Relaxed structures: Fm-3m ScSe(100) on Fdd2 Y3Ge5(011)

9 cells of ScSe(100) on 2 of Y3Ge5(011), with [01-1] along [01-1]; the film is strained by −0.7% and −4.6% in the plane and +0.9% along its normal. The learned potential PET-MAD placed the film on the substrate, for up to three pairs of terminations. DFT then relaxed up to 6 Å on each side of the interface, with the rest of the substrate held and the rest of the film rigid, and the same atoms of each slab alone.

The interface (60 Ge, 45 Sc, 45 Se and 36 Y atoms), relaxed in r2SCAN+rVV10:
186
Lattice="0 11.0352 0 -11.4888 0 0 0 0 43.2" pbc="T T F"
Y -7.102 3.045 7.358
Y -1.358 3.045 7.358
Y -5.827 8.565 7.365
Y -0.083 8.565 7.365
Ge -9.941 2.397 7.563
Ge -4.197 2.397 7.563
Ge -8.73 7.914 7.576
Ge -2.986 7.914 7.576
Ge -5.81 0.406 7.688
Ge -0.065 0.406 7.688
Ge -7.115 5.92 7.671
Ge -1.371 5.92 7.671
Y -9.985 5.318 8.708
Y -4.241 5.318 8.708
Y -8.688 10.834 8.709
Y -2.943 10.834 8.709
Ge -8.684 2.783 9.792
Ge -2.94 2.783 9.792
Ge -9.99 8.301 9.795
Ge -4.246 8.301 9.795
Ge -6.918 4.728 9.954
Ge -1.173 4.728 9.954
Ge -6.015 10.251 9.967
Ge -0.271 10.251 9.967
Y -11.42 2.055 10.572
Y -5.676 2.055 10.572
Y -7.251 7.568 10.567
Y -1.506 7.568 10.567
Ge -8.226 0.849 11.414
Ge -2.481 0.849 11.414
Ge -10.438 6.369 11.417
Ge -4.694 6.369 11.417
Y -8.617 4.246 12.412
Y -2.872 4.246 12.412
Y -10.053 9.763 12.412
Y -4.308 9.763 12.412
Ge -5.744 3.758 13.03
Ge 0 3.758 13.03
Ge -7.181 9.275 13.03
Ge -1.436 9.275 13.03
Ge -10.047 1.669 13.231
Ge -4.303 1.669 13.231
Ge -8.622 7.186 13.231
Ge -2.878 7.186 13.231
Y -7.101 1.061 14.127
Y -1.357 1.061 14.127
Y -5.824 6.579 14.127
Y -0.079 6.579 14.127
Ge -7.186 4.043 15.109
Ge -1.441 4.043 15.109
Ge -11.484 9.56 15.109
Ge -5.739 9.56 15.109
Ge -9.706 0.442 15.42
Ge -3.962 0.442 15.42
Ge -8.963 5.96 15.42
Ge -3.219 5.96 15.42
Y -10.132 3.311 15.906
Y -4.387 3.311 15.906
Y -8.537 8.829 15.906
Y -2.793 8.829 15.906
Ge -7.527 2.195 16.807
Ge -1.782 2.195 16.807
Ge -11.143 7.713 16.807
Ge -5.398 7.713 16.807
Y -5.786 10.986 17.714
Y -0.004 10.981 17.709
Y -7.213 5.489 17.798
Y -1.468 5.451 17.784
Ge -8.593 10.403 18.41
Ge -2.778 10.506 18.368
Ge -10.097 4.993 18.453
Ge -4.383 4.971 18.514
Ge -11.488 2.879 18.637
Ge -1.468 8.329 18.654
Ge -5.745 2.861 18.75
Ge -7.193 8.338 18.758
Y -8.755 2.308 19.37
Y -4.249 7.803 19.541
Y -2.85 2.287 19.561
Y -10.052 7.821 19.647
Ge -4.406 10.862 20.244
Ge -10.238 10.95 20.313
Ge -2.885 5.211 20.584
Ge -8.529 5.46 20.573
Ge -1.22 7.05 20.914
Ge -6.438 1.917 21.073
Y -7.384 10.237 21.142
Y -11.382 4.352 21.201
Y -1.551 9.975 21.164
Y -5.736 4.668 21.417
Ge -6.463 7.512 21.406
Ge -1.141 1.697 22.012
Ge -8.486 3.392 21.976
Ge -4.655 9.342 22.108
Ge -10.104 9.512 22.321
Ge -2.968 3.507 22.355
Sc -4.301 1.095 22.699
Sc -8.452 7.324 23.305
Sc -0.519 7.381 23.53
Sc -4.522 7.465 24.016
Sc -0.546 10.95 24.254
Sc -0.94 3.42 24.392
Se -10.35 5.38 24.386
Se -6.342 5.438 24.512
Se -6.376 1.62 24.618
Sc -8.277 3.582 24.614
Se -2.371 9.021 24.596
Sc -8.476 10.763 24.739
Se -10.226 1.745 24.794
Se -2.545 5.62 24.82
Se -6.662 8.875 24.777
Se -2.736 1.484 24.948
Sc -4.393 3.606 24.852
Se -10.293 8.834 25.031
Sc -10.277 5.359 27.342
Sc -2.571 9.048 27.349
Sc -6.416 1.696 27.365
Se -0.696 3.535 27.38
Se -8.328 3.55 27.42
Sc -6.4 5.377 27.356
Se -4.513 7.238 27.424
Sc -6.474 9.027 27.424
Se -0.674 10.889 27.436
Sc -10.245 1.705 27.486
Sc -2.631 1.698 27.53
Se -4.519 3.546 27.516
Sc -2.608 5.398 27.458
Se -8.351 7.171 27.5
Se -0.681 7.208 27.53
Se -8.34 10.895 27.471
Se -4.53 10.851 27.479
Sc -10.24 9.028 27.598
Se -10.262 1.686 30.218
Se -6.432 1.686 30.218
Se -2.603 1.686 30.218
Sc -8.347 3.525 30.218
Sc -4.517 3.525 30.218
Sc -0.688 3.525 30.218
Se -10.262 5.364 30.218
Se -6.432 5.364 30.218
Se -2.603 5.364 30.218
Sc -8.347 7.203 30.218
Sc -4.517 7.203 30.218
Sc -0.688 7.203 30.218
Se -10.262 9.042 30.218
Se -6.432 9.042 30.218
Se -2.603 9.042 30.218
Sc -8.347 10.882 30.218
Sc -4.517 10.882 30.218
Sc -0.688 10.882 30.218
Se -8.351 3.515 32.873
Se -4.521 3.515 32.873
Se -0.692 3.515 32.873
Se -8.351 7.194 32.873
Se -4.521 7.194 32.873
Se -0.692 7.194 32.873
Se -8.351 10.872 32.873
Se -4.521 10.872 32.873
Se -0.692 10.872 32.873
Sc -10.264 1.675 33.081
Sc -6.434 1.675 33.081
Sc -2.605 1.675 33.081
Sc -10.264 5.354 33.081
Sc -6.434 5.354 33.081
Sc -2.605 5.354 33.081
Sc -10.264 9.032 33.081
Sc -6.434 9.032 33.081
Sc -2.605 9.032 33.081
Sc -8.351 3.516 35.452
Sc -4.521 3.516 35.452
Sc -0.692 3.516 35.452
Sc -8.351 7.194 35.452
Sc -4.521 7.194 35.452
Sc -0.692 7.194 35.452
Sc -8.351 10.873 35.452
Sc -4.521 10.873 35.452
Sc -0.692 10.873 35.452
Se -10.266 1.677 35.883
Se -6.437 1.677 35.883
Se -2.607 1.677 35.883
Se -10.266 5.355 35.883
Se -6.437 5.355 35.883
Se -2.607 5.355 35.883
Se -10.266 9.033 35.883
Se -6.437 9.033 35.883
Se -2.607 9.033 35.883

The strained slab of Fm-3m ScSe(100) alone (45 Sc and 45 Se atoms), relaxed in r2SCAN+rVV10:
90
Lattice="0 11.0352 0 -11.4888 0 0 0 0 25.6" pbc="T T F"
Se -10.263 1.662 6.849
Se -6.434 1.662 6.849
Se -2.604 1.662 6.849
Se -10.263 5.34 6.849
Se -6.434 5.34 6.849
Se -2.604 5.34 6.849
Se -10.263 9.019 6.849
Se -6.434 9.019 6.849
Se -2.604 9.019 6.849
Sc -8.348 3.502 7.504
Sc -4.519 3.501 7.504
Sc -0.689 3.501 7.504
Sc -8.348 7.18 7.504
Sc -4.519 7.18 7.504
Sc -0.689 7.18 7.504
Sc -8.348 10.858 7.504
Sc -4.519 10.858 7.504
Sc -0.689 10.858 7.504
Sc -10.264 1.663 9.611
Sc -6.434 1.663 9.611
Sc -2.604 1.663 9.611
Sc -10.263 5.341 9.611
Sc -6.434 5.341 9.611
Sc -2.604 5.341 9.611
Sc -10.264 9.02 9.611
Sc -6.434 9.02 9.611
Sc -2.604 9.02 9.611
Se -8.349 3.502 10.148
Se -4.519 3.502 10.148
Se -0.689 3.502 10.148
Se -8.348 7.181 10.148
Se -4.519 7.181 10.148
Se -0.689 7.181 10.148
Se -8.348 10.859 10.148
Se -4.519 10.859 10.148
Se -0.689 10.859 10.148
Se -10.264 1.669 12.812
Se -6.434 1.669 12.812
Se -2.605 1.669 12.812
Sc -8.349 3.508 12.812
Sc -4.519 3.508 12.812
Sc -0.69 3.508 12.812
Se -10.264 5.347 12.812
Se -6.434 5.347 12.812
Se -2.605 5.347 12.812
Sc -8.349 7.186 12.812
Sc -4.519 7.186 12.812
Sc -0.69 7.186 12.812
Se -10.264 9.026 12.812
Se -6.434 9.026 12.812
Se -2.605 9.026 12.812
Sc -8.349 10.865 12.812
Sc -4.519 10.865 12.812
Sc -0.69 10.865 12.812
Se -8.353 3.499 15.467
Se -4.523 3.499 15.467
Se -0.694 3.499 15.467
Se -8.353 7.177 15.467
Se -4.523 7.177 15.467
Se -0.694 7.177 15.467
Se -8.353 10.855 15.467
Se -4.523 10.855 15.467
Se -0.694 10.855 15.467
Sc -10.266 1.659 15.675
Sc -6.436 1.659 15.675
Sc -2.607 1.659 15.675
Sc -10.266 5.337 15.675
Sc -6.436 5.337 15.675
Sc -2.607 5.337 15.675
Sc -10.266 9.015 15.675
Sc -6.436 9.015 15.675
Sc -2.607 9.015 15.675
Sc -8.353 3.499 18.046
Sc -4.524 3.499 18.046
Sc -0.694 3.499 18.046
Sc -8.353 7.178 18.046
Sc -4.524 7.178 18.046
Sc -0.694 7.178 18.046
Sc -8.353 10.856 18.046
Sc -4.524 10.856 18.046
Sc -0.694 10.856 18.046
Se -10.268 1.66 18.478
Se -6.439 1.66 18.478
Se -2.609 1.66 18.478
Se -10.268 5.338 18.478
Se -6.439 5.338 18.478
Se -2.609 5.338 18.478
Se -10.268 9.017 18.478
Se -6.439 9.017 18.478
Se -2.609 9.017 18.478

The interface (60 Ge, 45 Sc, 45 Se and 36 Y atoms), relaxed in r2SCAN+rVV10:
186
Lattice="0 11.0352 0 -11.4888 0 0 0 0 43.2" pbc="T T F"
Ge -7.074 0.199 7.127
Ge -1.33 0.199 7.127
Ge -5.862 5.717 7.12
Ge -0.118 5.717 7.12
Y -7 3.05 8.248
Y -1.255 3.05 8.248
Y -5.93 8.567 8.25
Y -0.185 8.567 8.25
Ge -9.88 2.432 8.764
Ge -4.136 2.432 8.764
Ge -8.793 7.954 8.771
Ge -3.049 7.954 8.771
Ge -11.367 0.423 8.997
Ge -5.623 0.423 8.997
Ge -7.309 5.94 8.993
Ge -1.564 5.94 8.993
Y -10.067 5.293 9.84
Y -4.323 5.293 9.84
Y -8.605 10.812 9.841
Y -2.861 10.812 9.841
Ge -8.587 2.794 10.886
Ge -2.843 2.794 10.886
Ge -10.091 8.312 10.887
Ge -4.346 8.312 10.887
Ge -6.863 4.711 11.205
Ge -1.118 4.711 11.205
Ge -6.069 10.233 11.212
Ge -0.324 10.233 11.212
Y -11.379 2.056 11.693
Y -5.635 2.056 11.693
Y -7.293 7.572 11.687
Y -1.549 7.572 11.687
Ge -8.27 0.924 12.563
Ge -2.526 0.924 12.563
Ge -10.399 6.442 12.563
Ge -4.655 6.442 12.563
Y -8.617 4.246 13.538
Y -2.872 4.246 13.538
Y -10.053 9.763 13.538
Y -4.308 9.763 13.538
Ge -5.744 3.758 14.155
Ge 0 3.758 14.155
Ge -7.181 9.275 14.155
Ge -1.436 9.275 14.155
Ge -10.047 1.669 14.357
Ge -4.303 1.669 14.357
Ge -8.622 7.186 14.357
Ge -2.878 7.186 14.357
Y -7.101 1.061 15.253
Y -1.357 1.061 15.253
Y -5.824 6.579 15.253
Y -0.079 6.579 15.253
Ge -7.186 4.043 16.234
Ge -1.441 4.043 16.234
Ge -11.484 9.56 16.234
Ge -5.739 9.56 16.234
Ge -9.706 0.442 16.546
Ge -3.962 0.442 16.546
Ge -8.963 5.96 16.546
Ge -3.219 5.96 16.546
Y -10.132 3.311 17.032
Y -4.387 3.311 17.032
Y -8.537 8.829 17.032
Y -2.793 8.829 17.032
Ge -7.531 2.183 17.926
Ge -1.801 2.181 17.924
Ge -11.175 7.727 17.953
Ge -5.432 7.725 17.954
Y -0.008 0.007 18.891
Y -7.184 5.499 18.909
Y -1.439 5.509 18.911
Y -5.745 11.024 18.877
Ge -10.016 5.054 19.54
Ge -8.653 10.578 19.458
Ge -2.887 10.572 19.485
Ge -5.664 2.991 19.626
Ge -11.456 2.961 19.678
Ge -4.204 5.034 19.738
Ge -7.27 8.432 19.683
Ge -1.494 8.425 19.712
Y -8.629 2.313 20.634
Y -2.852 2.323 20.659
Y -10.06 7.816 20.703
Y -4.309 7.792 20.681
Ge -5.837 1.603 21.68
Ge -4.253 10.6 21.67
Ge -9.917 10.685 21.698
Ge -0.031 1.591 21.845
Ge -8.587 5.16 21.846
Ge -7.168 7.233 21.935
Ge -1.36 7.166 21.93
Y -7.106 10.126 22.127
Y -11.365 4.539 22.209
Ge -2.888 5.052 22.165
Y -1.449 10.118 22.163
Y -5.827 4.508 22.266
Sc -4.441 1.118 23.955
Se -10.248 3.09 24.776
Se -10.269 6.62 24.767
Se -6.294 3.01 24.883
Se -6.283 6.615 24.917
Se -10.188 10.309 24.924
Se -6.385 10.41 24.912
Se -2.519 10.371 24.895
Sc -0.554 1.2 25.022
Se -2.584 2.896 24.968
Sc -8.313 4.872 24.963
Se -2.571 6.757 25.049
Sc -8.366 1.203 25.107
Sc -8.293 8.394 25.097
Sc -4.301 4.857 25.219
Sc -0.587 8.439 25.154
Sc -4.485 8.533 25.18
Sc -0.778 4.872 25.288
Sc -10.219 2.987 27.554
Sc -6.358 3.004 27.65
Sc -10.202 6.666 27.569
Sc -10.182 10.376 27.646
Se -4.467 1.14 27.731
Se -0.619 1.152 27.75
Sc -2.543 2.982 27.697
Se -8.291 4.831 27.721
Sc -6.344 6.66 27.655
Sc -2.574 6.673 27.736
Sc -6.411 10.355 27.663
Sc -2.525 10.362 27.67
Se -8.288 1.184 27.764
Se -4.457 4.819 27.833
Se -8.291 8.492 27.768
Se -4.467 8.541 27.805
Se -0.617 8.517 27.805
Se -0.622 4.838 27.855
Sc -8.286 1.159 30.483
Sc -4.456 1.159 30.483
Sc -0.627 1.159 30.483
Se -10.201 2.998 30.483
Se -6.371 2.998 30.483
Se -2.541 2.998 30.483
Sc -8.286 4.837 30.483
Sc -4.456 4.837 30.483
Sc -0.627 4.837 30.483
Se -10.201 6.676 30.483
Se -6.371 6.676 30.483
Se -2.541 6.676 30.483
Sc -8.286 8.515 30.483
Sc -4.456 8.515 30.483
Sc -0.627 8.515 30.483
Se -10.201 10.355 30.483
Se -6.371 10.355 30.483
Se -2.541 10.355 30.483
Se -8.29 1.149 33.137
Se -4.46 1.149 33.137
Se -0.631 1.149 33.137
Se -8.29 4.828 33.137
Se -4.46 4.828 33.137
Se -0.631 4.828 33.137
Se -8.29 8.506 33.137
Se -4.46 8.506 33.137
Se -0.631 8.506 33.137
Sc -10.203 2.988 33.345
Sc -6.373 2.988 33.345
Sc -2.544 2.988 33.345
Sc -10.203 6.666 33.345
Sc -6.373 6.666 33.345
Sc -2.544 6.666 33.345
Sc -10.203 10.345 33.345
Sc -6.373 10.345 33.345
Sc -2.544 10.345 33.345
Sc -8.29 1.15 35.716
Sc -4.46 1.15 35.716
Sc -0.631 1.15 35.716
Sc -8.29 4.828 35.716
Sc -4.46 4.828 35.716
Sc -0.631 4.828 35.716
Sc -8.29 8.507 35.716
Sc -4.46 8.507 35.716
Sc -0.631 8.507 35.716
Se -10.205 2.989 36.148
Se -6.375 2.989 36.148
Se -2.546 2.989 36.148
Se -10.205 6.667 36.148
Se -6.375 6.667 36.148
Se -2.546 6.667 36.148
Se -10.205 10.346 36.148
Se -6.375 10.346 36.148
Se -2.546 10.346 36.148
